Relaxed point defects in Sn3Ge (P-4m2)

Each is one defect in a periodic cell, named by the atoms that it adds and removes. Nearby atoms may have rearranged, and its site needn't be the most stable one. Unless it was free, the lattice is the bulk crystal's, which may come from another functional.

One Sn vacancy (Ge12Sn35), relaxed in r2SCAN:
47
Lattice="-4.486 -8.972 -6.3698 4.486 -8.972 6.3698 -4.486 -22.43 12.7397" pbc="T T T"
Sn -4.483 -10.774 -4.768
Ge -2.276 -11.222 -3.204
Ge -2.296 -6.798 -3.22
Sn -2.172 -13.506 -1.719
Sn -2.202 -9.011 -1.676
Sn -4.189 -17.99 -0.079
Sn -4.433 -13.526 -0.027
Sn -0.05 -4.302 0.032
Sn -0.01 -16.244 1.588
Sn -4.474 -20.198 1.676
Sn -4.466 -15.774 1.679
Sn 0.04 -11.354 1.678
Sn 0.045 -6.693 1.685
Ge -6.756 -24.715 3.141
Ge -2.212 -20.186 3.142
Ge -2.216 -15.77 3.143
Ge -2.226 -11.285 3.149
Sn -6.711 -26.998 4.611
Sn -2.188 -22.452 4.635
Sn 2.194 -13.5 4.649
Sn -2.303 -17.975 4.677
Sn -2.372 -13.526 4.652
Sn 2.796 -9.024 4.709
Sn -4.397 -27.016 6.254
Sn -4.467 -22.468 6.317
Sn -0.021 -18.001 6.347
Sn -0.091 -13.49 6.355
Sn -4.54 -29.237 8.006
Sn -4.486 -24.783 7.952
Sn -4.5 -20.189 7.984
Sn 0.002 -15.755 8.047
Sn -0.008 -20.258 8.05
Ge -2.285 -29.195 9.494
Ge -2.294 -24.696 9.489
Ge -2.294 -20.277 9.513
Ge 2.275 -15.732 9.524
Sn -2.233 -31.44 10.996
Sn -2.345 -26.93 10.981
Sn -2.782 -22.497 11.044
Sn 2.43 -18.002 11
Sn -0.302 -22.484 12.628
Sn -0.092 -26.915 12.685
Sn -4.42 -36.167 12.77
Sn -4.447 -31.446 12.755
Sn -0.051 -24.678 14.402
Ge -2.191 -33.676 15.905
Ge -2.191 -29.224 15.926

One Ge vacancy (Ge11Sn36), relaxed in r2SCAN:
47
Lattice="-4.486 -8.972 -6.3698 4.486 -8.972 6.3698 -4.486 -22.43 12.7397" pbc="T T T"
Sn -4.482 -11.244 -4.76
Sn -2.238 -8.738 -2.127
Sn -2.218 -13.483 -1.663
Sn -0.139 -8.967 -0.143
Sn -0.144 -4.529 -0.138
Sn -4.499 -17.93 0.015
Sn 0.032 -17.794 0.111
Sn 0.024 -13.565 0.095
Sn -0.033 -6.752 1.64
Sn -4.455 -20.215 1.66
Sn -4.511 -15.686 1.728
Sn -0.014 -11.182 1.65
Sn 0.236 -15.66 2.101
Ge -6.722 -24.675 3.191
Ge -2.214 -20.178 3.154
Ge -2.258 -15.669 3.205
Ge -2.242 -11.22 3.186
Ge 2.223 -11.182 3.196
Ge 2.222 -6.729 3.163
Sn 2.203 -13.698 4.262
Sn -2.239 -22.431 4.644
Sn -6.711 -26.911 4.729
Sn -2.221 -17.934 4.669
Sn -2.261 -13.439 4.739
Sn 2.266 -8.933 4.725
Sn 0.137 -17.911 6.238
Sn 0.122 -13.469 6.266
Sn -4.465 -22.446 6.376
Sn -0.007 -22.426 6.368
Sn -4.465 -17.964 6.374
Sn -4.512 -27.045 6.512
Sn 0.027 -20.143 8.023
Sn -0.004 -15.703 8.012
Sn -4.497 -24.686 8.084
Sn -4.47 -20.199 8.086
Sn -4.733 -29.182 8.468
Ge -6.731 -33.678 9.533
Ge -2.234 -29.185 9.53
Ge 2.216 -15.725 9.55
Ge -2.264 -24.673 9.609
Ge -2.213 -20.165 9.567
Sn -2.238 -31.397 11.066
Sn -2.243 -26.958 11.064
Sn -2.219 -22.407 11.102
Sn 2.199 -17.971 11.084
Sn -0.009 -22.308 12.87
Sn 0.004 -24.679 14.424
